Relaxed structures from a DFT study of the reaction O-Hf(C5H5)(NMe2)2* + HCOOH → O-Hf(C5H5)(NMe2)(O2CH)* + HNMe2 (co-reactant's ligand exchange; following O-H* + HfCp(NMe2)3 → O-Hf(C5H5)(NMe2)2* + HNMe2; the grafted Hf is bonded to one O of the surface) on α-cristobalite SiO2(101) with 4.9 single silanols per nm²

They can include metastable forms and reference structures, such as a clean host or a free molecule. Learned potentials proposed many of the starting structures, and made any amorphous part.

A slab (C10H34HfN2O66Si32), relaxed in r2SCAN+rVV10 with the first 40 atoms held:
145
Lattice="12.8567 0 0 -2.0524 12.6918 0 0 0 27.5" pbc="T T F"
H 7.08 2.814 6
H 3.353 5.987 6
H -0.375 9.16 6
H 8.755 12.333 6
H 1.73 0.184 6.474
H 10.859 3.357 6.474
H 7.132 6.53 6.474
H 3.405 9.703 6.474
O 5.86 1.102 7.332
O 2.133 4.275 7.332
O 11.262 7.448 7.332
O 7.535 10.621 7.332
Si 6.589 2.542 7.355
Si 2.862 5.715 7.355
Si -0.866 8.888 7.355
Si 8.264 12.061 7.355
Si 2.254 0.294 7.843
O 9.266 0.518 7.774
Si 11.383 3.467 7.843
O 5.539 3.691 7.774
Si 7.656 6.64 7.843
O 1.812 6.864 7.774
Si 3.929 9.813 7.843
O 10.942 10.037 7.774
O 0 2.816 7.898
O 9.129 5.989 7.898
O 5.402 9.162 7.898
O 1.675 12.335 7.898
Si 5.232 0.017 8.345
O 2.383 1.84 8.29
Si 1.505 3.19 8.345
O 11.512 5.013 8.29
Si 10.634 6.363 8.345
O 7.785 8.186 8.29
Si 6.907 9.536 8.345
O 4.058 11.358 8.29
O 7.806 2.577 8.414
O 4.078 5.75 8.414
O 0.351 8.923 8.414
O 9.48 12.096 8.414
Si 10.776 11.238 8.848
Si 9.109 1.721 8.851
O 10.408 2.678 8.864
Si 5.376 4.891 8.86
O 6.68 5.845 8.864
Si 1.649 8.065 8.855
O 2.954 9.018 8.864
O -0.774 12.189 8.866
O 1.535 3.871 9.8
O 10.666 7.005 9.823
O 6.957 10.17 9.823
O 5.223 0.613 9.852
O 10.536 10.664 10.337
O 8.94 1.157 10.355
O 5.184 4.332 10.368
O 1.448 7.502 10.358
O 0.144 2.143 11.179
Si 0.881 3.587 11.237
O 9.192 5.347 11.224
O 5.478 8.505 11.214
Si 4.607 0.39 11.332
Si 9.992 6.754 11.259
Si 6.272 9.919 11.253
O 1.754 11.677 11.368
O -0.18 4.755 11.59
O 8.982 7.966 11.597
O 5.264 11.138 11.564
O 3.613 1.61 11.693
Si 9.426 1.377 11.885
Si 5.654 4.53 11.91
Si 1.915 7.691 11.897
Si 11.052 10.855 11.857
O -0.35 10.193 12.03
O 10.908 0.791 12.133
O 7.133 3.931 12.145
O 3.399 7.094 12.12
O -1.657 12.419 12.245
Si 12.467 1.136 12.339
O 9.519 2.943 12.27
O 2.05 3.64 12.341
O 5.772 6.1 12.293
O 2.016 9.238 12.335
O 5.805 0.401 12.425
Si 8.678 4.315 12.371
O 11.147 6.755 12.394
Si 4.941 7.48 12.356
O 7.416 9.925 12.397
Si 1.162 10.612 12.443
Si -0.394 5.876 12.74
Si 5.091 12.241 12.742
O 8.388 0.577 12.826
Si 3.333 2.759 12.806
O 0.881 6.866 12.836
Si 8.747 9.079 12.75
O 10.004 10.096 12.839
O 4.622 3.746 12.878
O -0.126 1.865 13.777
O 8.907 5.023 13.827
O 5.138 8.213 13.806
O 1.24 11.213 13.923
H 0.812 1.952 14.027
H 4.924 10.507 14.122
O 2.839 2.152 14.212
H 9.811 4.973 14.167
O -0.739 5.149 14.158
H 6.028 8.178 14.18
O 8.442 8.342 14.172
O 4.956 11.471 14.165
H -0.412 4.249 14.276
H 8.716 7.421 14.253
H 3.264 1.478 14.84
H 10.829 11.677 14.776
H 3.094 8.969 14.98
H 1.307 0.137 15.15
H 5.704 0.388 15.386
C -1.458 12.122 15.596
H 5.282 2.059 15.786
H 10.862 9.504 15.767
C 2.75 9.361 15.925
Hf 1.224 11.318 15.893
C 5.184 1.014 16.113
H 12.765 0.023 16.214
N 3.773 0.634 16.212
H 0.901 8.183 16.3
H 4.261 10.929 16.4
N -0.756 11.102 16.381
C 1.595 8.945 16.626
C 11.207 9.991 16.687
C 3.371 10.388 16.68
H 3.179 2.533 16.919
H 5.697 0.919 17.079
C 3.098 1.475 17.199
H 10.318 10.337 17.228
H 2.035 1.231 17.257
H -1.143 9.251 17.304
C 1.502 9.717 17.81
C 2.599 10.606 17.845
H -0.975 11.825 18.001
H 3.53 1.35 18.199
H 0.727 9.666 18.558
H 2.78 11.341 18.614
O -1.449 12.21 18.806
O 0.574 12.068 19.788
C -0.599 12.347 19.812
H 0.941 0.068 20.694

A slab (C10H34HfN2O66Si32), relaxed in r2SCAN+rVV10 with the first 40 atoms held:
145
Lattice="12.8567 0 0 -2.0524 12.6918 0 0 0 27.5" pbc="T T F"
H 7.08 2.814 6
H 3.353 5.987 6
H -0.375 9.16 6
H 8.755 12.333 6
H 1.73 0.184 6.474
H 10.859 3.357 6.474
H 7.132 6.53 6.474
H 3.405 9.703 6.474
O 5.86 1.102 7.332
O 2.133 4.275 7.332
O 11.262 7.448 7.332
O 7.535 10.621 7.332
Si 6.589 2.542 7.355
Si 2.862 5.715 7.355
Si -0.866 8.888 7.355
Si 8.264 12.061 7.355
Si 2.254 0.294 7.843
O 9.266 0.518 7.774
Si 11.383 3.467 7.843
O 5.539 3.691 7.774
Si 7.656 6.64 7.843
O 1.812 6.864 7.774
Si 3.929 9.813 7.843
O 10.942 10.037 7.774
O 0 2.816 7.898
O 9.129 5.989 7.898
O 5.402 9.162 7.898
O 1.675 12.335 7.898
Si 5.232 0.017 8.345
O 2.383 1.84 8.29
Si 1.505 3.19 8.345
O 11.512 5.013 8.29
Si 10.634 6.363 8.345
O 7.785 8.186 8.29
Si 6.907 9.536 8.345
O 4.058 11.358 8.29
O 7.806 2.577 8.414
O 4.078 5.75 8.414
O 0.351 8.923 8.414
O 9.48 12.096 8.414
Si 10.776 11.238 8.848
Si 9.109 1.721 8.851
O 10.408 2.678 8.864
Si 5.376 4.891 8.86
O 6.68 5.845 8.864
Si 1.649 8.065 8.855
O 2.954 9.018 8.865
O -0.774 12.188 8.866
O 1.534 3.87 9.8
O 10.666 7.005 9.823
O 6.956 10.171 9.822
O 5.224 0.616 9.851
O 10.535 10.665 10.338
O 8.94 1.155 10.354
O 5.185 4.331 10.368
O 1.45 7.5 10.357
O 0.145 2.14 11.181
Si 0.881 3.586 11.238
O 9.193 5.346 11.225
O 5.482 8.503 11.215
Si 4.608 0.389 11.331
Si 9.993 6.754 11.26
Si 6.274 9.918 11.254
O 1.756 11.675 11.359
O -0.18 4.753 11.591
O 8.983 7.965 11.599
O 5.264 11.135 11.566
O 3.612 1.607 11.696
Si 9.427 1.375 11.884
Si 5.656 4.528 11.909
Si 1.918 7.688 11.896
Si 11.053 10.854 11.857
O -0.348 10.191 12.024
O 10.909 0.788 12.132
O 7.135 3.929 12.144
O 3.402 7.092 12.12
O -1.656 12.416 12.248
Si 12.467 1.134 12.341
O 9.521 2.941 12.269
O 2.052 3.639 12.341
O 5.775 6.097 12.292
O 2.018 9.236 12.332
O 5.804 0.398 12.425
Si 8.68 4.313 12.372
O 11.149 6.755 12.393
Si 4.944 7.477 12.356
O 7.419 9.927 12.396
Si 1.164 10.61 12.434
Si -0.393 5.876 12.74
Si 5.091 12.24 12.743
O 8.389 0.576 12.825
Si 3.334 2.758 12.807
O 0.884 6.864 12.835
Si 8.748 9.079 12.751
O 10.008 10.093 12.84
O 4.624 3.743 12.877
O -0.128 1.862 13.779
O 8.908 5.018 13.828
O 5.142 8.209 13.807
O 1.244 11.214 13.913
H 0.809 1.951 14.03
H 4.936 10.509 14.128
O 2.839 2.156 14.215
H 9.811 4.967 14.17
O -0.74 5.151 14.159
H 6.034 8.173 14.179
O 8.435 8.345 14.172
O 4.955 11.473 14.168
H -0.409 4.253 14.282
H 8.724 7.43 14.266
H 3.264 1.485 14.844
H 10.82 11.699 14.804
H 3.143 8.999 15.011
H 1.318 0.142 15.161
H 5.702 0.392 15.369
C -1.447 12.133 15.616
H 5.286 2.061 15.785
H 10.851 9.519 15.777
C 2.778 9.391 15.949
Hf 1.227 11.319 15.88
C 5.189 1.013 16.104
H 12.795 0.04 16.249
N 3.778 0.635 16.211
H 0.934 8.196 16.299
H 4.265 10.976 16.442
N -0.746 11.101 16.384
C 1.616 8.965 16.634
C 11.212 9.995 16.697
C 3.375 10.427 16.71
H 3.22 2.531 16.957
H 5.711 0.91 17.065
C 3.113 1.468 17.211
H 10.332 10.349 17.249
H 2.047 1.245 17.265
H -1.144 9.254 17.315
C 1.496 9.731 17.818
C 2.582 10.634 17.864
H -0.874 11.793 18.018
H 3.538 1.32 18.213
H 0.703 9.665 18.549
H 2.767 11.366 18.637
O -1.178 12.304 18.834
O -0.996 10.327 19.906
C -1.257 11.503 19.888
H -1.601 12.065 20.769

A slab (C10H34HfN2O66Si32), relaxed in r2SCAN+rVV10 with the first 40 atoms held:
145
Lattice="12.8567 0 0 -2.0524 12.6918 0 0 0 27.5" pbc="T T F"
H 7.08 2.814 6
H 3.353 5.987 6
H -0.375 9.16 6
H 8.755 12.333 6
H 1.73 0.184 6.474
H 10.859 3.357 6.474
H 7.132 6.53 6.474
H 3.405 9.703 6.474
O 5.86 1.102 7.332
O 2.133 4.275 7.332
O 11.262 7.448 7.332
O 7.535 10.621 7.332
Si 6.589 2.542 7.355
Si 2.862 5.715 7.355
Si -0.866 8.888 7.355
Si 8.264 12.061 7.355
Si 2.254 0.294 7.843
O 9.266 0.518 7.774
Si 11.383 3.467 7.843
O 5.539 3.691 7.774
Si 7.656 6.64 7.843
O 1.812 6.864 7.774
Si 3.929 9.813 7.843
O 10.942 10.037 7.774
O 0 2.816 7.898
O 9.129 5.989 7.898
O 5.402 9.162 7.898
O 1.675 12.335 7.898
Si 5.232 0.017 8.345
O 2.383 1.84 8.29
Si 1.505 3.19 8.345
O 11.512 5.013 8.29
Si 10.634 6.363 8.345
O 7.785 8.186 8.29
Si 6.907 9.536 8.345
O 4.058 11.358 8.29
O 7.806 2.577 8.414
O 4.078 5.75 8.414
O 0.351 8.923 8.414
O 9.48 12.096 8.414
Si 9.107 1.72 8.853
O 10.408 2.676 8.863
Si 5.378 4.893 8.855
O 6.681 5.847 8.863
Si 1.65 8.066 8.852
O 2.953 9.019 8.864
Si 10.777 11.237 8.851
O -0.775 12.191 8.864
O 5.246 0.605 9.849
O 1.529 3.845 9.818
O 10.662 7.01 9.82
O 6.934 10.185 9.819
O 1.452 7.49 10.349
O 10.55 10.66 10.34
O 8.927 1.158 10.356
O 5.191 4.338 10.364
O 0.093 2.164 11.221
O 9.189 5.357 11.224
O 5.443 8.541 11.213
Si 4.6 0.407 11.315
Si 0.859 3.591 11.258
Si 9.981 6.769 11.256
Si 6.246 9.95 11.252
O 1.708 11.723 11.381
O 3.625 1.667 11.599
O -0.169 4.788 11.603
O 8.963 7.976 11.585
O 5.244 11.172 11.577
Si 9.4 1.382 11.89
Si 5.659 4.565 11.9
Si 1.911 7.718 11.885
Si 11.045 10.857 11.869
O 10.873 0.776 12.143
O 3.387 7.113 12.142
O -0.356 10.209 12.073
O 7.129 3.957 12.157
O -1.676 12.426 12.241
O 9.511 2.95 12.261
O 5.771 6.135 12.269
O 2.021 9.275 12.276
O 5.767 0.428 12.438
Si 12.427 1.128 12.361
O 2.019 3.619 12.385
Si 8.68 4.327 12.376
O 11.135 6.779 12.39
Si 4.931 7.51 12.36
O 7.397 9.945 12.387
Si 1.159 10.639 12.466
Si 3.353 2.775 12.741
Si -0.4 5.917 12.743
Si 8.722 9.089 12.739
O 8.348 0.609 12.837
O 0.868 6.917 12.834
O 9.984 10.096 12.831
Si 5.055 12.266 12.765
O 4.606 3.791 12.857
O -0.185 1.823 13.818
O 8.916 5.03 13.83
O 5.14 8.233 13.81
O 1.285 11.211 13.953
H 0.735 1.834 14.12
H 4.849 10.538 14.134
O 2.972 2.051 14.152
H 9.82 4.984 14.171
O -0.746 5.204 14.168
H 6.04 8.212 14.166
O 8.388 8.352 14.153
O 4.914 11.5 14.187
H -0.379 4.328 14.327
H 8.708 7.449 14.268
H 3.452 1.261 14.426
H 2.606 8.415 14.593
H 10.571 11.559 14.814
H -0.813 12.498 15.064
C 2.347 8.72 15.592
C -1.547 11.855 15.567
H 0.372 7.761 15.924
Hf 1.073 10.874 15.925
H 4.98 1.446 16
H 10.199 9.54 16.047
H 4.093 9.984 16.176
N -0.903 10.691 16.162
H 3.541 12.491 16.166
C 1.178 8.372 16.301
H 10.801 12.469 16.321
C 3.134 9.553 16.423
H 2.495 1.856 16.497
C 4.941 0.545 16.629
N 3.575 0.039 16.769
C 10.974 9.822 16.772
H -1.418 8.913 17.147
C 2.669 1.082 17.252
H 1.714 0.645 17.543
H 5.374 0.82 17.601
C 1.239 8.991 17.576
H 10.483 10.322 17.616
C 2.455 9.709 17.654
H 3.087 1.582 18.136
H 0.49 8.945 18.35
H 2.81 10.272 18.503
H 1.664 12.219 18.522
O -0.274 11.305 19.477
O 1.784 12.22 19.521
C 0.691 11.712 20.075
H 0.783 11.705 21.171

A slab (C10H34HfN2O66Si32), relaxed in r2SCAN+rVV10 with the first 40 atoms held:
145
Lattice="12.8567 0 0 -2.0524 12.6918 0 0 0 27.5" pbc="T T F"
H 7.08 2.814 6
H 3.353 5.987 6
H -0.375 9.16 6
H 8.755 12.333 6
H 1.73 0.184 6.474
H 10.859 3.357 6.474
H 7.132 6.53 6.474
H 3.405 9.703 6.474
O 5.86 1.102 7.332
O 2.133 4.275 7.332
O 11.262 7.448 7.332
O 7.535 10.621 7.332
Si 6.589 2.542 7.355
Si 2.862 5.715 7.355
Si -0.866 8.888 7.355
Si 8.264 12.061 7.355
Si 2.254 0.294 7.843
O 9.266 0.518 7.774
Si 11.383 3.467 7.843
O 5.539 3.691 7.774
Si 7.656 6.64 7.843
O 1.812 6.864 7.774
Si 3.929 9.813 7.843
O 10.942 10.037 7.774
O 0 2.816 7.898
O 9.129 5.989 7.898
O 5.402 9.162 7.898
O 1.675 12.335 7.898
Si 5.232 0.017 8.345
O 2.383 1.84 8.29
Si 1.505 3.19 8.345
O 11.512 5.013 8.29
Si 10.634 6.363 8.345
O 7.785 8.186 8.29
Si 6.907 9.536 8.345
O 4.058 11.358 8.29
O 7.806 2.577 8.414
O 4.078 5.75 8.414
O 0.351 8.923 8.414
O 9.48 12.096 8.414
Si 10.776 11.238 8.848
Si 9.109 1.721 8.851
O 10.408 2.678 8.864
Si 5.376 4.891 8.86
O 6.68 5.845 8.864
Si 1.649 8.065 8.855
O 2.954 9.018 8.864
O -0.774 12.189 8.866
O 1.535 3.869 9.801
O 10.666 7.005 9.823
O 6.957 10.17 9.823
O 5.224 0.613 9.851
O 10.535 10.664 10.337
O 8.939 1.156 10.355
O 5.185 4.332 10.368
O 1.448 7.502 10.358
O 0.144 2.141 11.179
Si 0.882 3.585 11.239
O 9.194 5.345 11.224
O 5.481 8.503 11.215
Si 4.609 0.388 11.332
Si 9.993 6.753 11.26
Si 6.274 9.918 11.253
O 1.755 11.675 11.366
O -0.179 4.753 11.593
O 8.982 7.964 11.599
O 5.265 11.136 11.564
O 3.614 1.607 11.694
Si 9.426 1.375 11.885
Si 5.655 4.529 11.909
Si 1.916 7.69 11.897
Si 11.053 10.854 11.856
O -0.349 10.191 12.026
O 10.908 0.789 12.131
O 7.134 3.931 12.144
O 3.4 7.093 12.119
O -1.657 12.417 12.245
Si 12.466 1.134 12.339
O 9.519 2.941 12.271
O 2.051 3.635 12.343
O 5.773 6.099 12.294
O 2.017 9.237 12.336
O 5.805 0.398 12.426
Si 8.68 4.314 12.372
O 11.149 6.754 12.393
Si 4.942 7.479 12.356
O 7.418 9.924 12.397
Si 1.162 10.611 12.441
Si -0.393 5.876 12.741
Si 5.092 12.238 12.742
O 8.389 0.575 12.826
Si 3.335 2.756 12.806
O 0.883 6.865 12.836
Si 8.748 9.078 12.751
O 10.006 10.094 12.839
O 4.623 3.744 12.877
O -0.128 1.862 13.777
O 8.908 5.021 13.827
O 5.137 8.213 13.806
O 1.237 11.214 13.92
H 0.809 1.949 14.029
H 4.918 10.504 14.118
O 2.845 2.149 14.214
H 9.813 4.971 14.166
O -0.74 5.153 14.16
H 6.028 8.181 14.179
O 8.441 8.343 14.173
O 4.96 11.467 14.165
H -0.409 4.255 14.282
H 8.717 7.422 14.256
H 3.27 1.473 14.837
H 10.815 11.688 14.785
H 3.059 8.942 14.969
H 1.308 0.137 15.14
H 5.708 0.356 15.402
C -1.46 12.133 15.597
H 5.295 2.034 15.78
H 10.823 9.531 15.787
C 2.722 9.337 15.916
Hf 1.217 11.311 15.891
C 5.189 0.994 16.119
H 12.774 0.045 16.217
N 3.777 0.623 16.218
H 0.861 8.181 16.298
H 4.252 10.89 16.383
N -0.764 11.11 16.382
C 1.566 8.934 16.622
C 11.19 10.011 16.702
C 3.357 10.359 16.667
H 3.206 2.529 16.924
H 5.7 0.908 17.087
H 2.038 1.245 17.247
C 3.105 1.472 17.201
H -1.16 9.263 17.309
H 10.315 10.368 17.258
C 1.486 9.708 17.805
C 2.591 10.586 17.836
H -0.969 11.85 18.001
H 3.525 1.339 18.204
H 0.713 9.667 18.556
H 2.785 11.318 18.604
O -1.437 12.251 18.801
O 0.573 12.045 19.797
C -0.591 12.363 19.812
H 0.958 0.105 20.689

A slab (C9H32HfN2O64Si32), relaxed in r2SCAN+rVV10 with the first 40 atoms held:
140
Lattice="12.8567 0 0 -2.0524 12.6918 0 0 0 27.5" pbc="T T F"
H 7.08 2.814 6
H 3.353 5.987 6
H -0.375 9.16 6
H 8.755 12.333 6
H 1.73 0.184 6.474
H 10.859 3.357 6.474
H 7.132 6.53 6.474
H 3.405 9.703 6.474
O 5.86 1.102 7.332
O 2.133 4.275 7.332
O 11.262 7.448 7.332
O 7.535 10.621 7.332
Si 6.589 2.542 7.355
Si 2.862 5.715 7.355
Si -0.866 8.888 7.355
Si 8.264 12.061 7.355
Si 2.254 0.294 7.843
O 9.266 0.518 7.774
Si 11.383 3.467 7.843
O 5.539 3.691 7.774
Si 7.656 6.64 7.843
O 1.812 6.864 7.774
Si 3.929 9.813 7.843
O 10.942 10.037 7.774
O 0 2.816 7.898
O 9.129 5.989 7.898
O 5.402 9.162 7.898
O 1.675 12.335 7.898
Si 5.232 0.017 8.345
O 2.383 1.84 8.29
Si 1.505 3.19 8.345
O 11.512 5.013 8.29
Si 10.634 6.363 8.345
O 7.785 8.186 8.29
Si 6.907 9.536 8.345
O 4.058 11.358 8.29
O 7.806 2.577 8.414
O 4.078 5.75 8.414
O 0.351 8.923 8.414
O 9.48 12.096 8.414
Si 9.108 1.721 8.851
O 10.408 2.678 8.864
Si 5.376 4.891 8.86
O 6.68 5.846 8.864
Si 1.649 8.064 8.853
O 2.954 9.018 8.865
Si 10.778 11.238 8.851
O -0.774 12.19 8.865
O 5.221 0.623 9.847
O 1.535 3.873 9.798
O 10.662 7.005 9.823
O 6.956 10.168 9.823
O 10.554 10.67 10.346
O 8.937 1.156 10.355
O 5.186 4.336 10.37
O 1.443 7.491 10.351
O 0.136 2.15 11.176
Si 0.876 3.593 11.233
O 9.181 5.356 11.229
O 5.473 8.51 11.224
Si 4.602 0.399 11.326
Si 9.988 6.761 11.261
Si 6.269 9.924 11.254
O 1.752 11.682 11.352
O -0.186 4.762 11.579
O 8.983 7.978 11.599
O 5.261 11.145 11.556
O 3.606 1.616 11.694
Si 9.422 1.381 11.884
Si 5.65 4.535 11.913
Si 1.912 7.684 11.888
Si 11.059 10.868 11.871
O 10.903 0.797 12.135
O 3.393 7.082 12.112
O -0.343 10.214 12.068
O 7.128 3.936 12.156
Si 12.46 1.148 12.341
O 9.514 2.948 12.264
O 2.044 3.648 12.337
O 5.77 6.105 12.298
O 2.022 9.234 12.307
O -1.659 12.434 12.254
O 5.802 0.41 12.417
Si 8.674 4.32 12.375
O 11.142 6.757 12.395
Si 4.931 7.48 12.358
O 7.412 9.933 12.399
Si 1.184 10.616 12.439
Si -0.399 5.877 12.735
Si 5.085 12.247 12.734
O 8.383 0.582 12.828
Si 3.324 2.766 12.807
O 0.876 6.868 12.833
Si 8.746 9.091 12.752
O 10.001 10.11 12.842
O 4.615 3.752 12.879
O -0.138 1.888 13.774
O 8.911 5.018 13.833
O 5.107 8.212 13.814
O 1.338 11.206 13.916
H 0.798 1.964 14.037
O -0.739 5.137 14.148
H 4.859 10.511 14.095
O 2.828 2.163 14.213
H -0.433 4.225 14.24
H 9.822 4.979 14.159
H 6.001 8.2 14.181
O 8.434 8.357 14.173
O 4.948 11.471 14.155
H 8.726 7.442 14.264
H 1.387 0.023 14.905
H 3.263 1.506 14.863
H 10.759 11.689 14.922
H 3.064 8.845 15.243
H 5.731 0.492 15.322
C -1.353 12.172 15.566
H 5.286 2.153 15.742
Hf 1.304 11.353 15.887
C 5.214 1.104 16.063
C 2.769 9.37 16.14
H 0.183 0.232 16.179
N 3.816 0.693 16.187
H 4.353 10.928 16.349
N -0.636 11.202 16.382
H 10.557 9.925 16.518
H 0.889 8.336 16.735
C 3.458 10.461 16.729
C 1.627 9.101 16.931
H 5.752 1.013 17.017
H 3.177 2.548 16.977
C 3.15 1.478 17.223
C -1.555 10.41 17.164
H 2.105 1.18 17.32
H -1.031 9.632 17.717
C 2.745 10.857 17.884
H 10.752 11.032 17.884
C 1.616 10.02 18.009
H 3.635 1.351 18.201
H 3.009 11.672 18.542
H 0.868 10.086 18.784

A slab (C8H27HfNO66Si32), relaxed in r2SCAN+rVV10 with the first 40 atoms held:
135
Lattice="12.8567 0 0 -2.0524 12.6918 0 0 0 27.5" pbc="T T F"
H 7.08 2.814 6
H 3.353 5.987 6
H -0.375 9.16 6
H 8.755 12.333 6
H 1.73 0.184 6.474
H 10.859 3.357 6.474
H 7.132 6.53 6.474
H 3.405 9.703 6.474
O 5.86 1.102 7.332
O 2.133 4.275 7.332
O 11.262 7.448 7.332
O 7.535 10.621 7.332
Si 6.589 2.542 7.355
Si 2.862 5.715 7.355
Si -0.866 8.888 7.355
Si 8.264 12.061 7.355
Si 2.254 0.294 7.843
O 9.266 0.518 7.774
Si 11.383 3.467 7.843
O 5.539 3.691 7.774
Si 7.656 6.64 7.843
O 1.812 6.864 7.774
Si 3.929 9.813 7.843
O 10.942 10.037 7.774
O 0 2.816 7.898
O 9.129 5.989 7.898
O 5.402 9.162 7.898
O 1.675 12.335 7.898
Si 5.232 0.017 8.345
O 2.383 1.84 8.29
Si 1.505 3.19 8.345
O 11.512 5.013 8.29
Si 10.634 6.363 8.345
O 7.785 8.186 8.29
Si 6.907 9.536 8.345
O 4.058 11.358 8.29
O 7.806 2.577 8.414
O 4.078 5.75 8.414
O 0.351 8.923 8.414
O 9.48 12.096 8.414
Si 10.773 11.237 8.847
Si 9.109 1.72 8.853
O 10.408 2.678 8.863
Si 5.378 4.893 8.852
O 6.68 5.848 8.863
Si 1.651 8.064 8.854
O 2.952 9.021 8.863
O -0.775 12.186 8.867
O 5.229 0.622 9.846
O 1.534 3.844 9.817
O 10.676 7.012 9.819
O 6.936 10.183 9.822
O 1.476 7.474 10.35
O 10.498 10.661 10.328
O 8.948 1.156 10.359
O 5.197 4.317 10.352
O 0.143 2.132 11.227
O 9.222 5.336 11.211
O 5.469 8.536 11.229
Si 4.605 0.41 11.324
Si 0.882 3.574 11.26
Si 10.006 6.752 11.255
Si 6.273 9.941 11.267
O 1.743 11.705 11.356
O -0.168 4.754 11.607
O 8.979 7.949 11.591
O 5.278 11.155 11.627
O 3.62 1.646 11.669
Si 11.051 10.822 11.837
Si 9.435 1.373 11.891
Si 5.687 4.545 11.879
Si 1.943 7.695 11.886
O -0.347 10.159 11.929
O 10.91 0.769 12.146
O 7.158 3.93 12.126
O 5.817 6.117 12.228
O 3.423 7.101 12.152
O -1.655 12.38 12.25
O 9.545 2.94 12.27
O 2.034 9.255 12.266
O 5.797 0.436 12.42
Si 12.471 1.096 12.364
O 2.043 3.629 12.38
Si 8.703 4.311 12.361
O 11.16 6.762 12.389
Si 4.972 7.485 12.364
O 7.438 9.932 12.394
Si 1.144 10.604 12.392
Si -0.377 5.894 12.74
Si 8.754 9.063 12.745
O 8.386 0.599 12.841
Si 3.37 2.793 12.788
O 0.901 6.879 12.827
O 10.03 10.055 12.841
Si 5.07 12.279 12.779
O 4.641 3.794 12.853
O -0.112 1.765 13.827
O 8.924 5.026 13.814
O 5.23 8.157 13.83
O 1.157 11.17 13.88
H 0.82 1.8 14.095
H 6.143 8.118 14.146
O 2.985 2.173 14.232
H 9.827 4.975 14.159
O -0.723 5.187 14.171
H 8.711 7.399 14.239
O 8.426 8.318 14.159
O 4.855 11.574 14.228
H -0.344 4.316 14.331
H 5.138 10.657 14.311
H 3.61 1.59 14.705
H 2.638 7.916 14.777
H -1.731 11.953 14.833
H 3.114 9.597 14.965
C 2.694 8.736 15.501
O 4.34 0.335 15.672
Hf 1.079 11.017 15.849
C -1.286 11.762 15.796
H 0.694 7.062 15.889
N 1.383 9.04 16.056
H 11.162 9.599 16.1
H 1.643 1.043 16.342
H 3.415 8.457 16.28
C -1.259 10.516 16.467
C 3.131 12.549 16.474
C 1.455 0.01 16.594
C 0.789 7.86 16.637
H 6.104 0.402 16.711
H -0.204 8.071 17.029
O 2.91 11.424 17.011
H 1.404 7.466 17.458
C -0.568 10.694 17.694
C -0.154 12.042 17.767
H -0.364 9.93 18.427
H 0.422 12.485 18.566
